Relaxed structures from a DFT study of O at the (11-21)[1-100] symmetric tilt grain boundary in hcp Ru

They can include metastable forms and reference structures, such as a clean host or a free molecule. Learned potentials proposed many of the starting structures, and made any amorphous part.

A periodic cell (ORu159), relaxed in r2SCAN with the first 28 atoms held:
160
Lattice="9.3673 0 0 -4.6836 8.9433 0 0 0 25.8807" pbc="T T T"
Ru 2.342 2.517 0
Ru 7.025 2.517 0
Ru 0 6.989 0
Ru 4.684 6.989 0
Ru 1.033 0.376 0.723
Ru 5.717 0.376 0.723
Ru -1.309 4.848 0.723
Ru 3.375 4.848 0.723
Ru 0.158 2.822 1.337
Ru 4.842 2.822 1.337
Ru -2.184 7.294 1.337
Ru 2.5 7.294 1.337
Ru 3.35 0.806 1.944
Ru 8.034 0.806 1.944
Ru 1.008 5.278 1.944
Ru 5.692 5.278 1.944
Ru 1.333 0.806 23.937
Ru 6.017 0.806 23.937
Ru -1.008 5.278 23.937
Ru 3.675 5.278 23.937
Ru -0.158 2.822 24.543
Ru 4.526 2.822 24.543
Ru -2.5 7.294 24.543
Ru 2.184 7.294 24.543
Ru 3.65 0.376 25.157
Ru 8.334 0.376 25.157
Ru 1.309 4.848 25.157
Ru 5.992 4.848 25.157
Ru 2.499 3.229 2.611
Ru 7.183 3.229 2.608
Ru 0.156 7.702 2.61
Ru 4.841 7.702 2.608
Ru 0.972 1.202 3.251
Ru 5.655 1.203 3.251
Ru -1.37 5.675 3.251
Ru 3.315 5.677 3.251
Ru 0.191 3.659 3.889
Ru 4.873 3.658 3.89
Ru -2.152 8.13 3.889
Ru 2.533 8.129 3.891
Ru 3.31 1.625 4.548
Ru 7.994 1.629 4.54
Ru 0.968 6.098 4.543
Ru 5.652 6.102 4.542
Ru 2.531 4.069 5.192
Ru 7.213 4.073 5.191
Ru 0.187 8.542 5.195
Ru 4.87 8.543 5.196
Ru 0.976 2.038 5.84
Ru 5.656 2.038 5.835
Ru -1.368 6.515 5.839
Ru 3.314 6.51 5.837
Ru 2.527 0.013 6.502
Ru 7.217 0.008 6.469
Ru 0.189 4.481 6.472
Ru 4.871 4.481 6.474
Ru 3.312 2.452 7.111
Ru 8.005 2.453 7.106
Ru 0.972 6.907 7.114
Ru 5.659 6.924 7.121
Ru 0.18 0.415 7.751
Ru 4.851 0.418 7.764
Ru -2.146 4.89 7.756
Ru 2.535 4.886 7.758
Ru 0.977 2.857 8.402
Ru 5.665 2.874 8.396
Ru -1.37 7.325 8.412
Ru 3.317 7.327 8.415
Ru 7.178 0.837 9.037
Ru 2.576 0.84 9.102
Ru 0.198 5.28 9.081
Ru 4.882 5.313 9.064
Ru -1.372 3.291 9.684
Ru 3.369 3.323 9.712
Ru 1.002 7.735 9.695
Ru -3.695 7.751 9.709
Ru 0.077 1.246 10.342
Ru 4.899 1.242 10.306
Ru -2.177 5.728 10.334
Ru 2.502 5.7 10.35
O 1.915 1.522 11.018
Ru 1.103 3.559 11.047
Ru 5.685 3.688 11.001
Ru -1.284 8.072 11.036
Ru 3.288 8.149 10.96
Ru 7.193 1.663 11.579
Ru 0.214 6.086 11.601
Ru 4.816 6.23 11.647
Ru -1.287 4.142 12.23
Ru 3.45 4.159 12.238
Ru 1.03 8.582 12.225
Ru -3.359 8.877 12.298
Ru 4.591 1.949 12.897
Ru 2.352 6.445 12.935
Ru -0.151 2.005 13.047
Ru -2.404 6.467 12.959
Ru 1.3 4.091 13.63
Ru 5.998 4.063 13.641
Ru 3.708 8.532 13.602
Ru -1.052 8.565 13.658
Ru 2.165 1.631 14.239
Ru 6.83 1.599 14.218
Ru -0.173 6.111 14.274
Ru 4.54 6.092 14.275
Ru -1.027 3.645 14.907
Ru 3.662 3.637 14.881
Ru -3.361 8.143 14.855
Ru 1.363 8.116 14.883
Ru -0.194 1.224 15.548
Ru 4.506 1.22 15.537
Ru -2.508 5.707 15.534
Ru 2.174 5.694 15.538
Ru 1.357 3.253 16.169
Ru 6.041 3.252 16.168
Ru -0.968 7.724 16.188
Ru 3.707 7.723 16.172
Ru 2.141 0.807 16.796
Ru 6.83 0.805 16.817
Ru -0.193 5.282 16.824
Ru 4.487 5.273 16.824
Ru -0.976 2.837 17.476
Ru 3.707 2.836 17.469
Ru -3.312 7.309 17.479
Ru 1.371 7.31 17.469
Ru -0.192 0.392 18.127
Ru 4.488 0.396 18.12
Ru -2.534 4.866 18.123
Ru 2.151 4.866 18.118
Ru 1.367 2.428 18.764
Ru 6.048 2.429 18.766
Ru -0.975 6.901 18.766
Ru 3.71 6.899 18.764
Ru -0.188 4.462 19.406
Ru 4.495 4.461 19.404
Ru -2.528 8.935 19.404
Ru 2.155 8.934 19.401
Ru -0.975 2.027 20.044
Ru 3.708 2.026 20.041
Ru -3.316 6.498 20.04
Ru 1.368 6.499 20.042
Ru 2.152 4.058 20.688
Ru 6.837 4.058 20.687
Ru -0.189 8.53 20.687
Ru 4.494 8.529 20.685
Ru 1.37 1.618 21.337
Ru 6.056 1.617 21.337
Ru -0.969 6.089 21.339
Ru 3.714 6.088 21.338
Ru -0.192 3.649 21.991
Ru 4.493 3.649 21.991
Ru -2.533 8.12 21.99
Ru 2.151 8.12 21.991
Ru 3.71 1.197 22.629
Ru 8.393 1.197 22.629
Ru 1.368 5.669 22.63
Ru 6.052 5.669 22.629
Ru 2.183 3.224 23.27
Ru 6.867 3.224 23.271
Ru -0.158 7.696 23.271
Ru 4.526 7.696 23.271

A periodic cell (ORu159), relaxed in r2SCAN with the first 28 atoms held:
160
Lattice="9.3673 0 0 -4.6836 8.9433 0 0 0 25.8807" pbc="T T T"
Ru 2.342 2.517 0
Ru 7.025 2.517 0
Ru 0 6.989 0
Ru 4.684 6.989 0
Ru 1.033 0.376 0.723
Ru 5.717 0.376 0.723
Ru -1.309 4.848 0.723
Ru 3.375 4.848 0.723
Ru 0.158 2.822 1.337
Ru 4.842 2.822 1.337
Ru -2.184 7.294 1.337
Ru 2.5 7.294 1.337
Ru 3.35 0.806 1.944
Ru 8.034 0.806 1.944
Ru 1.008 5.278 1.944
Ru 5.692 5.278 1.944
Ru 1.333 0.806 23.937
Ru 6.017 0.806 23.937
Ru -1.008 5.278 23.937
Ru 3.675 5.278 23.937
Ru -0.158 2.822 24.543
Ru 4.526 2.822 24.543
Ru -2.5 7.294 24.543
Ru 2.184 7.294 24.543
Ru 3.65 0.376 25.157
Ru 8.334 0.376 25.157
Ru 1.309 4.848 25.157
Ru 5.992 4.848 25.157
Ru 2.499 3.225 2.609
Ru 7.181 3.226 2.608
Ru 0.157 7.699 2.611
Ru 4.841 7.699 2.609
Ru 0.974 1.198 3.25
Ru 5.656 1.198 3.25
Ru -1.368 5.672 3.249
Ru 3.315 5.672 3.249
Ru 0.193 3.653 3.888
Ru 4.874 3.653 3.888
Ru -2.15 8.123 3.889
Ru 2.534 8.122 3.89
Ru 3.312 1.617 4.544
Ru 7.998 1.62 4.539
Ru 0.971 6.09 4.543
Ru 5.655 6.092 4.54
Ru 2.532 4.062 5.192
Ru 7.217 4.065 5.189
Ru 0.193 8.533 5.194
Ru 4.875 8.532 5.189
Ru 0.974 2.032 5.836
Ru 5.662 2.029 5.832
Ru -1.366 6.505 5.839
Ru 3.318 6.502 5.836
Ru 2.529 0.001 6.498
Ru 0.191 4.464 6.475
Ru 4.874 4.469 6.473
Ru 2.528 8.937 6.468
Ru 3.326 2.436 7.107
Ru 8.002 2.44 7.108
Ru 0.978 6.891 7.115
Ru 5.659 6.906 7.112
Ru 0.193 0.405 7.747
Ru 4.879 0.401 7.751
Ru -2.145 4.873 7.757
Ru 2.54 4.866 7.761
Ru 0.99 2.832 8.405
Ru 5.667 2.854 8.395
Ru -1.357 7.31 8.405
Ru 3.316 7.31 8.413
Ru 2.545 0.81 9.048
Ru 7.206 0.821 9.072
Ru 0.205 5.261 9.083
Ru 4.88 5.301 9.053
Ru -1.369 3.282 9.69
Ru 3.328 3.265 9.718
Ru -3.695 7.743 9.695
Ru 0.993 7.726 9.694
Ru 0.116 1.224 10.27
Ru 4.857 1.23 10.304
Ru -2.179 5.722 10.332
Ru 2.501 5.689 10.342
Ru 1.101 3.574 11.045
Ru 5.68 3.666 10.989
Ru -1.308 8.122 11.031
Ru 3.331 8.134 10.989
Ru 7.177 1.66 11.589
Ru 0.191 6.084 11.605
Ru 4.829 6.154 11.62
O 1.721 1.723 12.215
Ru -1.323 4.114 12.226
Ru 3.424 4.146 12.216
Ru 1.022 8.563 12.21
Ru -3.525 8.707 12.194
Ru 4.614 1.938 12.894
Ru 2.355 6.449 12.934
Ru -0.096 1.981 12.987
Ru -2.398 6.444 12.951
Ru 1.283 4.143 13.652
Ru 5.977 4.087 13.65
Ru -1.046 8.541 13.653
Ru 3.662 8.555 13.652
Ru 6.779 1.618 14.243
Ru 2.206 1.675 14.213
Ru -0.188 6.127 14.285
Ru 4.528 6.125 14.285
Ru -1.039 3.646 14.886
Ru 3.662 3.672 14.875
Ru 1.329 8.132 14.88
Ru -3.364 8.154 14.883
Ru 4.482 1.235 15.533
Ru -2.513 5.713 15.537
Ru 2.173 5.716 15.546
Ru -0.204 1.24 15.557
Ru 1.353 3.265 16.171
Ru 6.031 3.266 16.172
Ru -0.988 7.742 16.2
Ru 3.7 7.742 16.186
Ru 2.13 0.824 16.818
Ru 6.827 0.822 16.813
Ru -0.203 5.294 16.824
Ru 4.479 5.29 16.826
Ru 3.697 2.848 17.473
Ru -0.983 2.852 17.477
Ru -3.321 7.321 17.473
Ru 1.362 7.324 17.475
Ru -0.2 0.408 18.124
Ru 4.48 0.409 18.122
Ru -2.539 4.877 18.124
Ru 2.143 4.877 18.122
Ru 1.359 2.441 18.768
Ru 6.043 2.438 18.766
Ru -0.981 6.912 18.77
Ru 3.702 6.911 18.772
Ru 2.148 0 19.407
Ru 6.832 0.001 19.406
Ru -0.194 4.472 19.407
Ru 4.49 4.471 19.406
Ru -0.98 2.035 20.045
Ru 3.703 2.036 20.043
Ru -3.321 6.506 20.044
Ru 1.363 6.506 20.043
Ru 2.148 4.066 20.689
Ru 6.832 4.066 20.688
Ru -0.194 8.537 20.688
Ru 4.489 8.537 20.69
Ru 1.367 1.624 21.339
Ru 6.052 1.624 21.339
Ru -0.973 6.095 21.34
Ru 3.711 6.094 21.34
Ru -0.195 3.653 21.992
Ru 4.489 3.653 21.991
Ru -2.537 8.126 21.99
Ru 2.147 8.125 21.992
Ru 3.708 1.201 22.63
Ru 8.391 1.201 22.632
Ru 1.366 5.672 22.632
Ru 6.05 5.673 22.63
Ru 2.182 3.226 23.271
Ru 6.865 3.227 23.273
Ru -0.16 7.699 23.272
Ru 4.524 7.698 23.271

A periodic cell (ORu159), relaxed in r2SCAN with the first 28 atoms held:
160
Lattice="9.3673 0 0 -4.6836 8.9433 0 0 0 25.8807" pbc="T T T"
Ru 2.342 2.517 0
Ru 7.025 2.517 0
Ru 0 6.989 0
Ru 4.684 6.989 0
Ru 1.033 0.376 0.723
Ru 5.717 0.376 0.723
Ru -1.309 4.848 0.723
Ru 3.375 4.848 0.723
Ru 0.158 2.822 1.337
Ru 4.842 2.822 1.337
Ru -2.184 7.294 1.337
Ru 2.5 7.294 1.337
Ru 3.35 0.806 1.944
Ru 8.034 0.806 1.944
Ru 1.008 5.278 1.944
Ru 5.692 5.278 1.944
Ru 1.333 0.806 23.937
Ru 6.017 0.806 23.937
Ru -1.008 5.278 23.937
Ru 3.675 5.278 23.937
Ru -0.158 2.822 24.543
Ru 4.526 2.822 24.543
Ru -2.5 7.294 24.543
Ru 2.184 7.294 24.543
Ru 3.65 0.376 25.157
Ru 8.334 0.376 25.157
Ru 1.309 4.848 25.157
Ru 5.992 4.848 25.157
Ru 2.492 3.222 2.61
Ru 7.176 3.224 2.609
Ru 0.15 7.694 2.609
Ru 4.834 7.694 2.609
Ru 0.965 1.195 3.251
Ru 5.648 1.194 3.252
Ru -1.377 5.664 3.253
Ru 3.307 5.665 3.251
Ru 0.18 3.644 3.89
Ru 4.864 3.646 3.886
Ru -2.161 8.118 3.887
Ru 2.521 8.117 3.886
Ru 3.298 1.612 4.544
Ru 7.983 1.612 4.539
Ru 0.956 6.085 4.542
Ru 5.641 6.085 4.542
Ru 7.2 4.049 5.197
Ru 2.514 4.054 5.191
Ru 0.173 8.522 5.193
Ru 4.856 8.525 5.19
Ru 0.954 2.02 5.841
Ru 5.638 2.019 5.834
Ru -1.387 6.49 5.839
Ru 3.297 6.494 5.837
Ru 0.165 4.46 6.476
Ru 4.849 4.453 6.473
Ru -2.175 8.928 6.472
Ru 2.508 8.932 6.474
Ru 3.291 2.42 7.109
Ru 7.977 2.425 7.134
Ru 0.952 6.891 7.117
Ru 5.637 6.894 7.108
Ru 0.167 0.388 7.759
Ru 4.85 0.377 7.759
Ru -2.175 4.861 7.757
Ru 2.504 4.863 7.755
Ru 0.944 2.832 8.399
Ru 5.633 2.826 8.403
Ru -1.397 7.294 8.415
Ru 3.286 7.297 8.408
Ru 4.841 5.278 9.039
Ru 2.503 0.795 9.054
Ru 7.191 0.786 9.052
Ru 0.159 5.27 9.078
Ru -1.417 3.247 9.691
Ru 3.28 3.241 9.707
Ru -3.724 7.707 9.705
Ru 0.948 7.701 9.716
Ru 0.152 1.197 10.324
Ru 4.815 1.211 10.331
Ru 2.479 5.692 10.336
Ru -2.218 5.699 10.371
Ru 5.572 3.643 10.94
Ru 0.977 3.655 11.036
Ru -1.354 8.091 11.009
Ru 3.334 8.105 11.009
Ru 2.51 1.594 11.609
Ru 7.136 1.667 11.59
Ru 0.112 6.097 11.646
Ru 4.837 6.072 11.628
O -1.009 3.346 11.84
Ru 3.31 4.066 12.201
Ru -3.664 8.552 12.232
Ru 1.032 8.551 12.222
Ru 4.711 1.963 12.912
Ru -2.304 6.438 12.91
Ru 2.35 6.425 12.948
Ru -0.027 1.979 12.956
Ru 6.074 4.113 13.543
Ru 1.358 4.123 13.716
Ru -1.032 8.611 13.666
Ru 3.655 8.568 13.672
Ru 2.188 1.678 14.278
Ru 6.897 1.694 14.281
Ru -0.143 6.142 14.262
Ru 4.558 6.132 14.268
Ru -0.967 3.697 14.896
Ru 3.754 3.685 14.85
Ru -3.328 8.144 14.876
Ru 1.346 8.158 14.885
Ru -0.132 1.26 15.528
Ru 4.549 1.261 15.546
Ru -2.473 5.725 15.528
Ru 2.218 5.731 15.558
Ru 1.406 3.284 16.195
Ru 6.076 3.289 16.173
Ru -0.956 7.762 16.179
Ru 3.734 7.762 16.188
Ru 2.171 0.836 16.824
Ru 6.854 0.834 16.822
Ru -0.161 5.313 16.826
Ru 4.521 5.305 16.819
Ru -0.943 2.872 17.45
Ru 3.74 2.865 17.471
Ru -3.292 7.334 17.471
Ru 1.392 7.335 17.477
Ru -0.169 0.423 18.127
Ru 4.515 0.42 18.123
Ru -2.509 4.896 18.119
Ru 2.178 4.893 18.131
Ru 1.391 2.451 18.774
Ru 6.076 2.453 18.761
Ru -0.954 6.924 18.771
Ru 3.73 6.925 18.772
Ru 2.173 0.009 19.407
Ru 6.857 0.013 19.408
Ru -0.169 4.48 19.405
Ru 4.518 4.482 19.406
Ru -0.958 2.045 20.045
Ru 3.726 2.045 20.041
Ru -3.299 6.516 20.042
Ru 1.383 6.518 20.045
Ru 2.168 4.075 20.691
Ru 6.851 4.073 20.686
Ru -0.175 8.546 20.69
Ru 4.509 8.545 20.688
Ru 1.385 1.631 21.336
Ru 6.068 1.632 21.337
Ru -0.958 6.102 21.338
Ru 3.726 6.102 21.339
Ru -0.182 3.66 21.993
Ru 4.501 3.658 21.991
Ru -2.524 8.13 21.992
Ru 2.159 8.131 21.993
Ru 3.717 1.205 22.63
Ru 8.401 1.206 22.629
Ru 1.376 5.677 22.631
Ru 6.059 5.676 22.63
Ru 2.188 3.228 23.273
Ru 6.872 3.229 23.272
Ru -0.154 7.701 23.272
Ru 4.53 7.7 23.272

A slab (ORu160, net moment 3.3 μB), relaxed in r2SCAN with the first 28 atoms held:
161
Lattice="9.3673 0 0 -4.6836 8.9433 0 0 0 37.85" pbc="T T F"
Ru 1.324 0.808 16.659
Ru 6.008 0.808 16.659
Ru -1.018 5.279 16.659
Ru 3.666 5.279 16.659
Ru -0.171 2.824 17.26
Ru 4.512 2.824 17.26
Ru -2.513 7.295 17.26
Ru 2.17 7.295 17.26
Ru 3.639 0.375 17.881
Ru 8.323 0.375 17.881
Ru 1.298 4.847 17.881
Ru 5.981 4.847 17.881
Ru 2.342 2.521 18.608
Ru 7.025 2.521 18.608
Ru 0 6.993 18.608
Ru 4.683 6.993 18.608
Ru 1.017 0.392 19.326
Ru 5.701 0.392 19.326
Ru -1.324 4.863 19.326
Ru 3.359 4.863 19.326
Ru 0.151 2.844 19.934
Ru 4.834 2.844 19.934
Ru -2.191 7.316 19.934
Ru 2.492 7.316 19.934
Ru 3.34 0.829 20.549
Ru 8.024 0.829 20.549
Ru 0.998 5.301 20.549
Ru 5.682 5.301 20.549
Ru 1.373 4.047 6.497
Ru 6.057 4.047 6.497
Ru -0.969 8.519 6.497
Ru 3.715 8.519 6.497
Ru 2.156 1.637 7.053
Ru 6.84 1.637 7.053
Ru -0.186 6.109 7.053
Ru 4.498 6.109 7.053
Ru -0.954 3.683 7.612
Ru 3.73 3.683 7.612
Ru -3.296 8.154 7.612
Ru 1.388 8.154 7.612
Ru -0.179 1.22 8.223
Ru 4.505 1.22 8.223
Ru -2.521 5.691 8.223
Ru 2.163 5.691 8.223
Ru 1.352 3.259 8.921
Ru 6.036 3.259 8.921
Ru -0.989 7.731 8.921
Ru 3.694 7.731 8.921
Ru 2.14 0.817 9.546
Ru 6.824 0.817 9.546
Ru -0.202 5.289 9.546
Ru 4.482 5.289 9.546
Ru -0.976 2.84 10.2
Ru 3.708 2.84 10.2
Ru -3.318 7.312 10.2
Ru 1.366 7.312 10.2
Ru -0.197 0.406 10.84
Ru 4.486 0.406 10.84
Ru -2.539 4.878 10.84
Ru 2.144 4.878 10.84
Ru 1.364 2.434 11.5
Ru 6.047 2.434 11.5
Ru -0.978 6.905 11.5
Ru 3.705 6.905 11.5
Ru -0.194 4.467 12.13
Ru 4.49 4.467 12.13
Ru -2.536 8.939 12.13
Ru 2.148 8.939 12.13
Ru -0.981 2.031 12.766
Ru 3.703 2.031 12.766
Ru -3.322 6.503 12.766
Ru 1.361 6.503 12.766
Ru 2.146 4.063 13.412
Ru 6.829 4.063 13.412
Ru -0.196 8.534 13.412
Ru 4.488 8.534 13.412
Ru 1.364 1.619 14.065
Ru 6.048 1.62 14.065
Ru -0.978 6.091 14.065
Ru 3.706 6.091 14.065
Ru -0.199 3.651 14.716
Ru 4.484 3.65 14.715
Ru -2.541 8.122 14.716
Ru 2.142 8.122 14.716
Ru 3.701 1.198 15.355
Ru 8.385 1.198 15.355
Ru 1.359 5.67 15.355
Ru 6.043 5.67 15.354
Ru 2.177 3.227 15.995
Ru 6.861 3.227 15.995
Ru -0.164 7.698 15.995
Ru 4.519 7.698 15.995
Ru 2.49 3.248 21.212
Ru 7.174 3.248 21.212
Ru 0.148 7.719 21.213
Ru 4.833 7.719 21.213
Ru 5.645 1.222 21.85
Ru -1.38 5.694 21.849
Ru 3.303 5.693 21.85
Ru 0.962 1.221 21.851
Ru 0.177 3.672 22.486
Ru 4.862 3.672 22.488
Ru -2.164 8.145 22.489
Ru 2.519 8.144 22.487
Ru 3.298 1.64 23.143
Ru 7.982 1.641 23.142
Ru 0.957 6.112 23.141
Ru 5.64 6.112 23.145
Ru 2.519 4.08 23.79
Ru 7.202 4.081 23.788
Ru 0.176 8.555 23.79
Ru 4.859 8.553 23.789
Ru 0.957 2.053 24.434
Ru 5.642 2.052 24.436
Ru -1.382 6.525 24.435
Ru 3.3 6.525 24.433
Ru 2.512 0.021 25.079
Ru 7.198 0.02 25.077
Ru 0.175 4.493 25.075
Ru 4.856 4.489 25.077
Ru 3.299 2.454 25.723
Ru 7.984 2.457 25.715
Ru 0.959 6.928 25.715
Ru 5.644 6.926 25.709
Ru 0.179 0.424 26.349
Ru -2.165 4.895 26.349
Ru 4.861 0.426 26.354
Ru 2.519 4.896 26.351
Ru 0.956 2.869 27.005
Ru 5.639 2.867 27.013
Ru -1.387 7.343 27.008
Ru 3.3 7.344 27.009
Ru 0.179 5.304 27.642
Ru 4.865 5.308 27.649
Ru 2.516 0.833 27.673
Ru 7.202 0.83 27.656
Ru -1.386 3.279 28.297
Ru 3.296 3.282 28.31
Ru -3.725 7.758 28.308
Ru 0.947 7.752 28.308
Ru 0.152 1.243 28.916
Ru 4.834 1.255 28.937
Ru -2.18 5.714 28.93
Ru 2.517 5.72 28.919
Ru 0.987 3.682 29.585
Ru 5.661 3.676 29.618
Ru -1.349 8.129 29.603
Ru 3.309 8.152 29.615
Ru 7.234 1.677 30.234
Ru 0.203 6.123 30.232
Ru 4.889 6.156 30.227
Ru 2.528 1.64 30.33
Ru -1.389 4.088 30.801
Ru 3.317 4.118 30.793
Ru -3.752 8.523 30.83
Ru 0.957 8.558 30.795
Ru 0.191 2.098 31.33
Ru 4.908 2.043 31.371
Ru -2.126 6.5 31.364
Ru 2.531 6.517 31.356
O 1.608 0.96 32.101

A slab (ORu160, net moment 4 μB), relaxed in r2SCAN with the first 28 atoms held:
161
Lattice="9.3673 0 0 -4.6836 8.9433 0 0 0 37.85" pbc="T T F"
Ru 1.324 0.808 16.659
Ru 6.008 0.808 16.659
Ru -1.018 5.279 16.659
Ru 3.666 5.279 16.659
Ru -0.171 2.824 17.26
Ru 4.512 2.824 17.26
Ru -2.513 7.295 17.26
Ru 2.17 7.295 17.26
Ru 3.639 0.375 17.881
Ru 8.323 0.375 17.881
Ru 1.298 4.847 17.881
Ru 5.981 4.847 17.881
Ru 2.342 2.521 18.608
Ru 7.025 2.521 18.608
Ru 0 6.993 18.608
Ru 4.683 6.993 18.608
Ru 1.017 0.392 19.326
Ru 5.701 0.392 19.326
Ru -1.324 4.863 19.326
Ru 3.359 4.863 19.326
Ru 0.151 2.844 19.934
Ru 4.834 2.844 19.934
Ru -2.191 7.316 19.934
Ru 2.492 7.316 19.934
Ru 3.34 0.829 20.549
Ru 8.024 0.829 20.549
Ru 0.998 5.301 20.549
Ru 5.682 5.301 20.549
Ru 1.373 4.047 6.497
Ru 6.057 4.047 6.497
Ru -0.969 8.519 6.497
Ru 3.716 8.519 6.497
Ru 2.156 1.637 7.053
Ru 6.84 1.637 7.053
Ru -0.186 6.109 7.053
Ru 4.498 6.109 7.053
Ru -0.954 3.683 7.612
Ru 3.73 3.683 7.612
Ru -3.296 8.154 7.612
Ru 1.388 8.154 7.612
Ru -0.179 1.22 8.223
Ru 4.505 1.22 8.223
Ru -2.521 5.691 8.223
Ru 2.163 5.691 8.223
Ru 1.352 3.259 8.921
Ru 6.036 3.259 8.921
Ru -0.989 7.731 8.921
Ru 3.694 7.731 8.921
Ru 2.14 0.817 9.546
Ru 6.824 0.817 9.546
Ru -0.201 5.289 9.546
Ru 4.482 5.289 9.546
Ru -0.976 2.84 10.2
Ru 3.708 2.84 10.2
Ru -3.318 7.312 10.2
Ru 1.366 7.312 10.2
Ru -0.197 0.406 10.84
Ru 4.486 0.406 10.84
Ru -2.539 4.878 10.84
Ru 2.144 4.878 10.84
Ru 1.364 2.434 11.5
Ru 6.047 2.434 11.5
Ru -0.978 6.905 11.5
Ru 3.705 6.905 11.5
Ru -0.194 4.467 12.13
Ru 4.49 4.467 12.13
Ru -2.536 8.939 12.13
Ru 2.148 8.939 12.13
Ru -0.981 2.031 12.766
Ru 3.703 2.031 12.766
Ru -3.322 6.503 12.766
Ru 1.361 6.503 12.766
Ru 2.146 4.063 13.412
Ru 6.83 4.063 13.412
Ru -0.196 8.534 13.412
Ru 4.488 8.534 13.412
Ru 1.364 1.619 14.065
Ru 6.048 1.619 14.065
Ru -0.978 6.091 14.065
Ru 3.706 6.091 14.065
Ru -0.199 3.65 14.715
Ru 4.484 3.651 14.716
Ru -2.541 8.122 14.715
Ru 2.143 8.122 14.716
Ru 3.701 1.198 15.355
Ru 8.385 1.198 15.355
Ru 1.359 5.67 15.354
Ru 6.043 5.67 15.354
Ru 2.178 3.226 15.995
Ru 6.861 3.226 15.996
Ru -0.164 7.698 15.995
Ru 4.519 7.698 15.995
Ru 2.49 3.248 21.212
Ru 7.174 3.248 21.213
Ru 0.149 7.719 21.213
Ru 4.832 7.719 21.212
Ru 0.962 1.221 21.85
Ru 5.646 1.221 21.85
Ru -1.38 5.693 21.85
Ru 3.303 5.693 21.85
Ru 0.178 3.672 22.487
Ru 4.861 3.672 22.488
Ru -2.164 8.144 22.486
Ru 2.519 8.144 22.487
Ru 3.298 1.641 23.142
Ru 7.982 1.64 23.142
Ru 0.956 6.112 23.145
Ru 5.64 6.112 23.142
Ru 2.517 4.081 23.789
Ru 7.202 4.081 23.79
Ru 0.175 8.554 23.789
Ru 4.858 8.553 23.789
Ru 0.957 2.053 24.435
Ru 5.642 2.054 24.437
Ru -1.384 6.525 24.435
Ru 3.3 6.523 24.437
Ru 2.514 0.019 25.075
Ru 7.2 0.021 25.074
Ru 0.172 4.489 25.076
Ru 4.856 4.492 25.077
Ru 3.299 2.455 25.716
Ru 7.983 2.453 25.718
Ru 0.958 6.927 25.712
Ru 5.641 6.929 25.715
Ru 4.856 0.424 26.347
Ru -2.165 4.894 26.349
Ru 0.18 0.421 26.354
Ru 2.52 4.894 26.354
Ru 0.957 2.867 27.012
Ru 5.638 2.873 27.012
Ru -1.386 7.343 27.009
Ru 3.299 7.341 27.013
Ru 0.176 5.302 27.648
Ru 2.524 0.83 27.652
Ru 7.197 0.825 27.653
Ru 4.866 5.302 27.654
Ru -1.392 3.28 28.304
Ru 3.3 3.277 28.301
Ru 0.958 7.746 28.281
Ru -3.737 7.755 28.315
Ru 0.148 1.247 28.934
Ru 4.862 1.234 28.931
Ru -2.174 5.734 28.922
Ru 2.503 5.722 28.927
Ru 0.976 3.692 29.619
Ru 5.653 3.687 29.638
Ru -1.37 8.149 29.621
Ru 3.281 8.148 29.641
Ru 2.529 1.664 30.222
Ru 7.234 1.707 30.201
Ru 4.882 6.142 30.237
Ru 0.212 6.164 30.229
Ru -1.36 4.104 30.786
Ru 3.308 4.073 30.791
Ru -3.727 8.571 30.804
Ru 0.944 8.518 30.913
Ru -2.165 6.505 31.345
Ru 4.801 1.989 31.361
Ru 0.203 2.053 31.354
Ru 2.548 6.483 31.373
O 5.476 0.649 32.496
